Relaxed crystal structures

SrAu2P4 (Fddd), relaxed in r2SCAN:
{"group": "Fddd", "origin": 2, "cell": {"a": 6.182, "b": 9.184, "c": 21.999}, "sites": [["Sr", "8a", 0.125, 0.125, 0.125], ["Au", "16g", 0.125, 0.125, 0.2949], ["P", "32h", 0.0551, 0.014, 0.5476]]}

CaAu2P4 (Fddd), relaxed in r2SCAN:
{"group": "Fddd", "origin": 2, "cell": {"a": 5.673, "b": 9.628, "c": 22.119}, "sites": [["Ca", "8a", 0.125, 0.125, 0.125], ["Au", "16g", 0.125, 0.125, 0.3034], ["P", "32h", 0.0437, 0.0196, 0.5482]]}

SrAu2As4 (Fddd), relaxed in r2SCAN:
{"group": "Fddd", "origin": 2, "cell": {"a": 6.251, "b": 9.724, "c": 23.075}, "sites": [["Sr", "8a", 0.125, 0.125, 0.125], ["Au", "16g", 0.125, 0.125, 0.3002], ["As", "32h", 0.0426, 0.0092, 0.5517]]}

BaAu2P4 (Fddd), relaxed in r2SCAN:
{"group": "Fddd", "origin": 2, "cell": {"a": 6.456, "b": 9.061, "c": 22.313}, "sites": [["Ba", "8a", 0.125, 0.125, 0.125], ["Au", "16g", 0.125, 0.125, 0.2892], ["P", "32h", 0.0638, 0.0116, 0.546]]}

BaAu2As4 (Fddd), relaxed in r2SCAN:
{"group": "Fddd", "origin": 2, "cell": {"a": 6.67, "b": 9.465, "c": 22.854}, "sites": [["Ba", "8a", 0.125, 0.125, 0.125], ["Au", "16g", 0.125, 0.125, 0.2927], ["As", "32h", 0.0556, 0.0049, 0.5511]]}
